Relaxed structures: amorphous Sb60Ge10S21Te9

A learned potential made each cell by melting and quenching, and DFT then relaxed it at 0 K.

A cell of the glass, with its volume free (10 Ge, 21 S, 60 Sb and 9 Te atoms), relaxed in r2SCAN+rVV10:
100
Lattice="14.5252 0 0 0 14.5252 0 0 0 14.5252" pbc="T T T"
Sb 6.516 1.806 0.148
Sb 5.744 9.986 0.356
Sb 1.392 1.231 0.813
Sb 10.146 5.695 0.92
Te 2.931 6.748 0.869
Sb 9.233 1.318 1.027
Sb 9.436 9.788 1.233
Sb 6.431 5.909 1.531
S 8.331 12.004 1.65
Te 5.216 13.506 1.82
Sb 11.922 3.559 1.934
S 11.452 7.487 2.144
Sb 2.33 10.475 2.193
S 0.063 13.019 2.235
Sb 4.999 3.444 2.266
Sb 14.336 5.119 2.387
Sb 4.424 8.526 2.469
S 11.871 10.879 2.476
Sb 12.159 13.282 2.716
S 8.532 5.28 2.753
Sb 0.385 8.446 2.773
Sb 3.329 0.706 2.883
Sb 0.257 2.411 3.234
S 8.453 9.196 3.399
Sb 7.666 0.427 3.56
Sb 3.294 5.355 3.959
Sb 5.613 11.14 4.239
Sb 10.151 7.606 4.267
Sb 1.201 13.827 4.336
Te 11.001 4.086 4.536
Sb 13.414 10.335 4.451
S 9.819 0.865 4.765
Sb 6.114 2.708 4.83
Sb 2.799 11.47 4.93
Ge 2.01 3.305 5.114
Sb 13.734 6.029 5.159
Ge 7.289 12.951 5.241
S 12.568 13.258 5.183
Sb 1.669 7.646 5.258
S 11.696 9.049 5.621
S 9.228 11.829 5.598
Sb 5.695 5.519 5.699
Sb 12.676 2.175 5.864
Ge 10.485 13.637 5.953
S 6.003 9.535 6.149
Sb 3.767 1.688 6.265
Sb 0.129 4.011 6.933
Te 8.685 5.531 6.884
S 6.71 14.001 7.123
Te 0.576 9.695 7.151
Sb 8.392 2.764 7.421
Te 0.671 0.298 7.621
Sb 4.489 12.939 7.638
Sb 4.53 4.14 7.926
S 2.697 5.804 8.013
Ge 5.954 10.675 8.083
S 10.779 14.124 8.097
Sb 11.131 2.107 8.327
Te 11.175 5.503 8.357
Sb 9.441 8.702 8.711
Sb 13.627 7.929 8.803
Sb 8.386 11.396 9.004
S 4.991 9.154 9.447
S 2.437 11.586 9.533
Sb 0.272 12.817 9.51
Sb 6.333 5.992 9.653
Sb 11.824 9.93 9.83
S 4.857 14.178 9.752
Sb 7.549 3.424 10.125
Ge 2.147 5.84 10.24
Sb 2.071 1.951 10.251
Sb 0.168 4.064 10.64
Sb 1.198 8.272 10.74
Sb 9.935 4.942 10.847
Ge 3.956 12.494 10.945
Sb 9.135 0.482 11.027
Sb 8.435 7.443 11.139
Ge 5.251 10.418 11.307
Sb 11.575 13.501 11.746
Sb 4.359 5.67 11.767
Sb 7.849 10.908 11.764
Sb 0.841 14.474 11.882
Sb 4.194 2.772 12.097
S 12.222 6.61 12.32
Sb 11.253 8.896 12.501
Sb 7.162 13.624 12.537
Ge 14.41 7.19 12.827
Te 12.621 1.351 12.872
Sb 9.99 2.444 13.02
Sb 3.817 8.916 13.024
S 0.248 11.109 13.136
Sb 3.251 13.595 13.241
Sb 0.148 4.572 13.527
Te 7.205 4.48 13.734
S 10.897 12.418 13.848
Ge 2.355 11.094 13.946
Sb 13.592 9.299 14.333
Sb 2.776 3.587 14.441
S 7.6 8.459 14.468
Ge 8.948 13.394 14.499

A cell of the glass, with its volume free (10 Ge, 21 S, 60 Sb and 9 Te atoms), relaxed in r2SCAN+rVV10:
100
Lattice="14.4868 0 0 0 14.4868 0 0 0 14.4868" pbc="T T T"
Ge 7.739 5.834 0.096
S 6.008 12.054 0.1
Sb 1.967 8.724 0.211
Sb 6.01 7.965 0.377
Sb 12.062 4.519 0.64
Sb 13.587 0.665 0.763
Sb 13.965 10.067 0.844
Sb 8.986 1.874 1.073
Ge 4.068 2.765 1.104
S 9.297 11.525 1.358
Sb 3.201 12.504 1.356
Te 1.293 6.357 1.679
Ge 7.274 12.383 1.934
Sb 13.966 3.1 2.315
Sb 8.704 4.48 2.278
Sb 4.531 5.115 2.352
Te 3.44 9.794 2.377
S 1.002 12.748 2.725
Sb 11.103 12.688 2.697
Ge 7.561 0.257 2.788
S 3.568 1.326 2.798
S 9.075 8.028 3.166
S 6.551 4.098 3.494
Sb 12.652 6.397 3.52
Sb 13.906 8.952 3.467
Sb 11.689 1.947 3.714
Sb 6.682 8.141 3.795
Sb 0.891 0.527 3.883
Sb 6.191 10.981 3.949
S 3.121 4.473 4.269
Sb 5.51 1.335 4.354
Sb 11.585 10.35 4.413
Sb 9.421 14.123 4.642
S 13.058 0.054 4.697
Sb 10.066 6.536 4.909
Sb 2.39 6.751 5.016
Sb 1.866 11.411 5.013
S 4.526 13.638 5.131
Sb 8.367 11.626 5.67
Sb 14.264 5.713 5.865
Sb 13.585 11.684 5.923
Te 11.194 3.47 6.03
Sb 2.338 14.035 6.286
Sb 7.538 5.186 6.474
Sb 6.848 8.031 6.765
Sb 9.757 8.707 6.864
S 2.225 9.66 7.055
Te 7.932 1.443 7.219
Sb 4.959 4.023 7.354
Sb 12.947 7.835 7.357
Te 1.033 3.149 7.644
Sb 3.701 6.588 7.595
Sb 6.216 11.737 7.569
Ge 11.939 13.059 7.597
Sb 12.938 1.774 7.719
Sb 5.672 0.069 8.171
Sb 14.446 10.132 8.201
S 9.04 5.111 8.476
S 13.943 13.912 8.588
Ge 3.72 9.961 8.98
S 11.844 11.247 9.042
Ge 9.784 7.173 9.117
Sb 9.999 0.554 9.161
Sb 2.699 1.787 9.538
Sb 1.61 5.848 9.483
S 2.754 12.053 9.476
Sb 8.03 10.983 9.636
Sb 12.189 3.685 9.85
Sb 5.918 4.058 10.048
Sb 12.389 6.902 10.059
Sb 5.847 6.914 10.201
Ge 13.503 12.459 10.465
S 6.3 0.087 10.556
Ge 8.285 13.496 10.573
Te 9.708 2.772 10.862
Te 2.243 8.364 11.038
Sb 3.248 4.118 11.157
Sb 8.304 7.782 11.299
Te 5.79 10.472 11.287
S 11.926 13.995 11.346
Sb 1.143 0.198 11.36
Sb 13.258 9.375 11.401
Sb 3.562 13.073 11.565
S 13.641 2.964 11.73
Sb 10.553 10.206 12.055
Sb 4.239 6.899 12.647
S 8.674 13.632 12.8
Sb 9.814 5.98 12.908
Sb 7.125 2.192 13.323
Sb 10.962 12.839 13.323
Sb 11.928 2.149 13.369
Te 1.809 11.729 13.454
Sb 7.41 10.148 13.572
S 6.151 4.446 13.708
Sb 14.3 5.736 13.802
Ge 13.087 8.13 13.772
Sb 1.729 0.711 14.139
S 2.198 3.117 14.408
Sb 10.52 8.396 14.36
S 5.223 1.145 14.483

A cell of the glass, with its volume free (10 Ge, 21 S, 60 Sb and 9 Te atoms), relaxed in r2SCAN+rVV10:
100
Lattice="14.5004 0 0 0 14.5004 0 0 0 14.5004" pbc="T T T"
Sb 3.917 1.952 0.067
S 11.311 12.224 0.113
Te 4.705 12.289 0.159
S 0.604 6.809 0.349
S 1.32 10.333 0.471
Sb 4.996 7.28 0.566
Ge 6.837 5.282 0.665
Sb 12.284 14.425 0.697
Sb 14.345 3.047 0.866
Ge 2.364 4.028 0.859
Sb 9.333 11.254 1.268
Sb 6.441 2.736 1.468
Sb 7.646 13.683 1.704
S 9.787 0.439 2.073
Sb 12.601 5.754 2.092
S 8.509 5.902 2.074
Ge 9.318 2.727 2.157
Sb 6.56 9.066 2.198
Sb 11.218 8.318 2.399
Sb 2.316 9.025 2.352
Sb 13.115 10.566 2.616
Sb 4.455 10.966 2.715
Sb 2.638 5.053 3.339
S 1.531 12.647 3.686
Sb 11.497 3.769 3.877
S 7.536 12.539 3.934
Sb 0.164 6.504 3.983
S 4.511 14.486 3.986
Sb 5.722 3.557 4.091
Ge 7.558 5.583 4.111
Te 11.289 11.929 4.279
Sb 0.848 10.367 4.486
Te 1.39 2.786 4.563
Ge 6.545 7.824 4.586
Sb 7.901 1.871 4.909
Ge 10.465 7.787 4.922
Ge 3.243 12.973 5.105
Ge 6.479 14.137 5.103
Sb 9.784 5.259 5.646
S 4.235 11.089 5.577
Sb 10.956 0.662 5.703
Sb 13.843 0.178 5.753
Sb 8.42 9.347 5.822
Sb 13.92 4.38 5.872
Sb 4.299 7.796 6.131
Te 12.681 8.417 6.264
Sb 3.521 1.792 6.748
S 2.475 14.06 6.937
Sb 4.488 5.067 7.046
Sb 11.356 10.941 6.967
S 9.792 13.444 7.125
S 6.222 13.362 7.177
Sb 7.792 2.958 7.507
Sb 13.773 12.438 7.545
Sb 7.931 7.515 7.949
Sb 10.672 2.486 7.991
Te 1.891 5.226 8.121
Sb 13.885 1.695 8.208
Sb 1.892 11.323 8.341
Sb 11.592 6.494 8.42
S 1.243 8.957 8.371
Sb 5.993 0.918 8.534
Sb 5.533 9.068 8.485
Sb 2.041 2.502 9.108
Sb 10.275 14.476 9.369
Sb 6.035 5.29 9.501
S 13.632 6.552 9.805
Sb 9.887 8.618 9.831
Te 8.117 11.106 9.835
Sb 13.505 13.894 10.032
Ge 14.306 8.681 10.057
Te 12.524 10.494 10.332
S 4.778 3.257 10.371
Te 10.377 4.748 10.52
Sb 4.247 7.333 10.472
Sb 8.005 1.287 10.712
Sb 5.482 12.528 10.705
Te 3.127 14.33 11.021
Sb 1.242 12.191 11.074
Sb 12.896 2.349 11.483
Sb 8.379 6.568 11.654
S 1.223 8.589 11.823
S 1.037 4.574 11.903
Sb 9.406 12.256 12.102
Sb 11.701 7.217 12.297
Sb 5.98 8.472 12.549
Sb 4.047 10.709 12.481
Sb 4.763 3.925 12.713
Sb 7.084 13.925 12.662
Sb 10.809 1.156 13.011
Sb 7.814 4.031 13.011
Sb 0.666 1.328 13.073
Sb 13.393 4.638 13.159
Sb 2.5 5.923 13.392
S 8.589 10.454 13.573
S 9.74 7.115 13.692
Ge 0.22 8.745 13.836
S 14.234 13.688 13.759
S 12.539 9.005 13.923
Sb 10.403 3.609 14.357

A cell of the glass, with its volume free (10 Ge, 21 S, 60 Sb and 9 Te atoms), relaxed in r2SCAN+rVV10:
100
Lattice="14.4102 0 0 0 14.4102 0 0 0 14.4102" pbc="T T T"
Te 1.637 1.887 0.051
S 9.175 7.194 0.102
Sb 5.22 14.336 0.156
Sb 8.151 11.99 0.311
Sb 4.318 2.759 0.522
Sb 10.578 4.242 0.508
Sb 5.264 9.957 0.52
Ge 6.893 7.118 0.819
Sb 2.854 8.47 0.968
S 11.006 10 0.984
Sb 14.257 3.877 1.054
Sb 3.413 12.264 1.12
Ge 11.08 7.669 1.446
Sb 13.863 13.148 1.413
S 6.601 5.083 1.847
Sb 13.296 10.398 1.917
Sb 11.659 0.51 2.068
Sb 8.568 1.755 2.336
Sb 6.995 13.781 2.357
Ge 1.469 5.382 2.806
S 14.331 7.056 3.011
Sb 1.549 0.221 3.085
Sb 5.901 9.119 3.229
Sb 8.602 10.056 3.282
Ge 8.219 4.438 3.407
Sb 13.667 1.99 3.593
Sb 1.979 10.602 3.579
Te 3.769 6.665 3.681
Sb 9.607 7.414 3.818
S 11.969 5.003 4.089
Te 3.932 1.818 4.3
Sb 10.054 12.848 4.266
Sb 4.65 11.329 4.548
Sb 12.485 11.22 4.568
S 1.08 4.294 4.785
S 6.721 4.241 5.142
S 10.005 2.198 5.166
Ge 13.788 6.184 5.167
Sb 2.039 8.257 5.339
Sb 11.756 8.583 5.36
Te 1.305 12.787 5.385
Ge 11.266 3.912 5.859
Sb 8.321 11.155 5.922
Sb 3.458 4.106 6.001
S 6.967 0.459 6.083
Sb 13.555 0.854 6.278
Sb 10.76 0.183 6.476
Sb 4.563 14.274 6.492
Te 6.255 8.063 6.681
Ge 7.597 2.97 6.855
Sb 4.018 9.726 6.885
S 12.931 3.131 7.125
Te 9.918 5.393 7.51
Sb 10.114 9.525 7.519
S 2.005 2.779 7.585
Sb 12.079 11.608 7.845
Sb 0.265 10.201 7.871
S 5.417 3.432 7.995
S 2.735 6.324 8.038
Sb 7.773 13.62 8.165
S 5.603 12.395 8.368
Sb 13.499 5.781 8.694
Ge 4.904 1.374 8.795
Sb 1.605 13.811 8.793
Ge 1.502 4.574 8.855
Sb 5.211 6.45 8.871
Sb 10.232 3.154 9.205
Te 13.558 0.462 9.595
S 7.007 0.995 9.706
S 1.402 11.498 9.677
Sb 0.676 7.994 9.757
S 7.861 6.552 9.926
Sb 11.085 12.895 10.225
Te 8.609 11.278 10.455
Te 4.833 8.755 10.613
Sb 10.553 7.872 10.692
Sb 12.635 3.888 10.769
Sb 4.626 12.442 10.822
Sb 3.293 0.607 10.863
S 2.064 3.852 10.895
Sb 8.262 4.332 11.068
Sb 13.03 9.022 11.486
Sb 4.125 5.091 11.682
Ge 7.005 7.79 11.703
Sb 10.705 5.412 12.227
Sb 7.023 13.378 12.332
S 4.975 2.917 12.526
Sb 9.619 0.889 12.591
Sb 12.013 11.537 12.576
Sb 9.051 9.277 12.736
Sb 1.853 9.144 12.812
Sb 2.187 11.991 12.953
Sb 14.109 13.51 12.99
Sb 0.354 5.547 13.097
S 6.47 6.107 13.093
Sb 12.154 2.01 13.964
Sb 13.799 8.081 14.064
S 10.153 13.399 14.137
Sb 8.122 2.833 14.163
Sb 2.966 5.749 14.287

A cell of the glass, with its volume free (10 Ge, 21 S, 60 Sb and 9 Te atoms), relaxed in r2SCAN+rVV10:
100
Lattice="14.4859 0 0 0 14.4859 0 0 0 14.4859" pbc="T T T"
S 13.086 6.055 0.419
Sb 9.347 4.45 0.53
Sb 11.38 14.126 0.513
Ge 1.75 13.417 0.628
Sb 7.405 2.281 0.726
Sb 12.035 9.659 0.778
Sb 6.749 7.755 0.949
S 9.577 9.968 1.144
Sb 4.47 6.003 1.574
Sb 0.268 0.734 1.923
Sb 2.609 2.455 1.925
Sb 11.662 3.555 2.035
Sb 6.133 11.879 2.105
Sb 11.642 7.088 2.283
Sb 3.297 9.829 2.33
Sb 0.766 8.425 2.415
S 12.966 11.15 2.416
Sb 10.19 1.226 2.718
Sb 8.552 6.173 2.705
S 7.976 13.399 2.813
Sb 0.625 4.293 2.909
Sb 1.935 12.217 3.066
Sb 5.973 2.351 3.23
Ge 6.238 4.987 3.437
Sb 4.353 13.675 3.506
S 6.895 10.044 3.566
Sb 2.363 6.386 3.732
Sb 11.015 11.799 4.093
S 11.821 0.48 4.455
Te 10.239 9.073 4.627
Sb 12.832 6.09 4.752
Ge 7.743 13.818 5.047
Sb 8.078 2.021 5.128
Sb 10.355 4.633 5.162
S 5.453 5.908 5.316
Te 3.454 9.624 5.287
Sb 14.438 2.889 5.352
Te 2.101 1.043 5.613
Ge 5.916 10.376 5.564
Sb 0.021 9.21 5.662
S 12.896 11.807 5.69
Sb 4.061 3.805 5.823
Sb 5.423 13.041 6.104
S 9.273 12.676 6.215
Sb 1.693 6.977 6.626
Sb 12.014 8.124 6.599
Sb 10.719 0.92 6.668
S 9.209 6.108 6.767
S 11.407 3.363 7.082
Sb 6.399 2.944 7.317
Sb 7.698 9.435 7.336
Sb 0.265 4.667 7.613
Sb 13.253 0.021 7.865
Sb 11.749 12.084 7.922
Ge 5.192 0.676 8.043
Sb 5.702 7.46 8.147
Ge 0.652 10.186 8.087
S 2.121 11.908 8.131
Sb 2.543 1.241 8.449
Sb 2.935 4.11 8.525
Ge 9.656 4.77 8.644
S 13.334 10.762 9.343
Te 6.804 11.276 9.258
Sb 8.888 1.363 9.49
S 11.737 5.951 9.484
Te 1.543 8.137 9.49
Sb 4.3 9.608 9.552
S 9.968 9.096 9.698
Te 7.262 6.265 10.206
Sb 6.414 0.034 10.339
Sb 12.313 0.917 10.433
Sb 1.82 12.679 10.5
S 14.028 3.159 10.563
Sb 10.165 13.437 10.648
Sb 11.899 8.147 10.893
Te 5.646 2.718 11.141
Ge 8.742 8.114 11.314
Sb 12.506 4.671 11.547
Te 10.025 3.082 11.713
Sb 3.028 1.708 11.944
Sb 0.746 10.341 11.882
S 3.368 6.217 11.952
Sb 4.359 12.219 11.975
Sb 14.47 0.291 12.202
Sb 4.759 8.261 12.155
Te 11.404 11.094 12.441
S 7.59 9.6 12.535
S 10.339 7.238 12.615
Sb 9.215 0.214 13.107
S 7.132 6.127 13.604
Sb 3.06 10.143 13.578
Ge 9.135 10.856 13.61
Sb 14.196 12.407 13.748
Sb 1.658 3.431 13.874
Sb 5.603 4.193 13.919
S 7.889 12.681 13.857
Sb 4.028 14.361 13.95
Ge 2.506 5.982 14.036
Sb 0.344 7.608 14.114
Sb 13.1 1.907 14.323

A cell of the glass, with its volume free (10 Ge, 21 S, 60 Sb and 9 Te atoms), relaxed in r2SCAN+rVV10:
100
Lattice="14.4767 0 0 0 14.4767 0 0 0 14.4767" pbc="T T T"
Ge 7.226 2.306 0.067
Te 3.844 8.61 0.167
Sb 0.222 9.579 0.683
S 5.186 1.628 0.751
Sb 11.907 10.224 0.99
Te 13.775 1.22 1.19
Sb 6.509 9.51 1.349
Sb 5.366 12.27 1.405
Sb 13.87 5.319 1.618
S 8.762 2.025 1.674
Sb 11.125 4.819 1.9
Sb 1.068 12.13 1.947
Sb 3.403 4.666 2.276
S 8.882 10.048 2.35
S 7.613 13.315 2.328
Sb 6.195 7.163 3.081
Sb 12.137 0.074 3.207
S 1.343 3.627 3.223
Sb 12.994 11.729 3.209
Sb 3.275 7.361 3.282
Sb 14.232 7.601 3.3
Sb 7.193 1.196 3.39
Sb 3.408 11.121 3.461
Ge 8.359 11.648 3.715
S 8.806 4.819 4.114
Sb 11.429 7.862 4.087
Te 12.392 3.484 4.832
S 10.098 12.296 4.923
Sb 0.073 14.376 4.854
S 8.988 1.307 5.03
S 6.649 11.073 5
Sb 2.069 2.08 5.062
Ge 10.686 5.474 5.106
Te 1.253 9.807 5.459
Te 4.907 4.07 5.569
Sb 0.368 5.591 5.604
Sb 7.296 7.859 5.629
Te 5.059 0.09 5.817
Sb 2.843 12.607 5.875
Sb 3.244 6.415 5.971
Ge 9.047 13.87 6.246
Sb 13.432 11.09 6.45
Sb 7.73 5.148 6.494
Ge 6.82 12.803 6.465
Ge 4.91 8.499 6.762
Sb 12.114 8.542 6.82
S 1.203 3.508 6.885
S 10.112 5.853 7.238
Sb 13.04 2.901 7.676
Sb 13.865 0.055 7.755
S 10.501 2.149 8.025
Sb 9.915 9.934 8.012
Sb 3.815 10.997 8.103
Sb 13.912 6.689 8.236
Ge 10.682 14.228 8.194
Sb 6.882 1.612 8.319
Te 2.077 0.833 8.361
Sb 4.645 3.459 8.365
Sb 1.55 8.63 8.605
Sb 6.558 11.65 8.794
S 5.236 7.795 8.908
Sb 0.079 11.104 9.081
Sb 6.476 5.627 9.36
Sb 11.717 11.698 9.502
S 9.195 13.918 9.945
Sb 9.007 8.071 9.988
Sb 2.877 13.043 10.025
S 7.809 3.113 10.098
Sb 11.814 4.922 10.133
Sb 5.64 14.06 10.074
Ge 10.06 2.833 10.178
Te 2.223 4.951 10.415
Te 13.183 0.331 11.093
Sb 11.445 7.513 11.446
Sb 1.49 8.215 11.482
S 4.343 2.099 11.633
Sb 1.863 2.34 11.624
Sb 8.33 10.332 11.682
Sb 10.352 0.668 11.826
Sb 4.64 5.341 11.911
Sb 4.377 8.259 11.87
S 4.609 11.517 11.936
Sb 11.174 10.638 12.126
Sb 13.402 4.008 12.37
Sb 0.594 10.758 12.476
Sb 9.108 4.908 12.742
Ge 6.434 13.32 12.672
S 7.741 1.112 12.783
Ge 4.643 0.513 13.277
Sb 14.121 6.62 13.525
Sb 7.651 8.194 13.486
S 2.549 14.238 13.582
Sb 13.703 13.618 13.704
Sb 3.059 11.754 13.775
S 1.794 3.041 14.026
Sb 11.13 3.141 14.024
Sb 2.454 5.382 14.081
Sb 10.343 7.118 14.147
S 7.104 4.512 14.22
Sb 11.02 12.692 14.155
